Relaxed structures: Fm-3m Al(110) on Pm-3m NiAl(110)

2 cells of Al(110) on 2 of NiAl(110), with [1-12] along [1-11]; the film is strained by +1.6% and +1.6% in the plane and −1.0% along its normal. The learned potential PET-MAD placed the film on the substrate, for up to three pairs of terminations. DFT then relaxed up to 6 Å on each side of the interface, with the rest of the substrate held and the rest of the film rigid, and the same atoms of each slab alone.

The interface (Al30Ni12), relaxed in r2SCAN+rVV10:
42
Lattice="2.8572 4.0408 0 -2.8572 4.0408 0 0 0 38.4" pbc="T T F"
Al -1.429 4.044 7.67
Al 1.428 4.044 7.67
Ni 0 2.023 7.808
Ni 0 6.063 7.808
Al 1.428 2.02 9.73
Al 1.428 6.061 9.73
Ni -0.001 4.04 9.784
Ni 2.856 4.04 9.784
Ni 0 2.02 11.753
Al -1.429 4.041 11.762
Al 1.428 4.041 11.762
Ni 0 6.061 11.753
Ni 0 0.001 13.763
Al -1.429 2.021 13.783
Al 1.429 2.021 13.783
Ni 0 4.042 13.763
Ni 0 2.023 15.833
Al -1.429 4.043 15.763
Al 1.429 4.043 15.763
Ni 0 6.063 15.833
Ni 0 0.003 17.799
Al -1.428 2.023 17.811
Al 1.429 2.023 17.811
Ni 0 4.044 17.799
Al -1.427 4.044 19.774
Al 1.43 4.044 19.774
Al 0.003 2.024 21.1
Al 0.003 6.065 21.1
Al -1.425 4.045 22.537
Al 1.432 4.045 22.537
Al 0.004 2.025 23.893
Al 0.004 6.065 23.893
Al -1.424 4.045 25.32
Al 1.433 4.045 25.32
Al 0.005 2.023 26.741
Al 0.005 6.064 26.741
Al -1.424 4.044 28.089
Al 1.433 4.044 28.089
Al 0.002 2.024 29.556
Al 0.002 6.065 29.556
Al -1.426 4.042 30.834
Al 1.431 4.042 30.834

The strained slab of Fm-3m Al(110) alone (Al18), relaxed in r2SCAN+rVV10:
18
Lattice="2.8572 4.0408 0 -2.8572 4.0408 0 0 0 25.6" pbc="T T F"
Al -1.422 4.047 7.163
Al 1.435 4.047 7.163
Al 0.006 2.027 8.472
Al 0.006 6.068 8.472
Al -1.423 4.048 9.959
Al 1.435 4.048 9.959
Al 0.006 2.028 11.336
Al 0.006 6.068 11.336
Al -1.423 4.048 12.794
Al 1.434 4.048 12.794
Al 0.005 2.026 14.214
Al 0.005 6.067 14.214
Al -1.423 4.047 15.563
Al 1.434 4.047 15.563
Al 0.002 2.027 17.03
Al 0.002 6.068 17.03
Al -1.425 4.045 18.307
Al 1.432 4.045 18.307
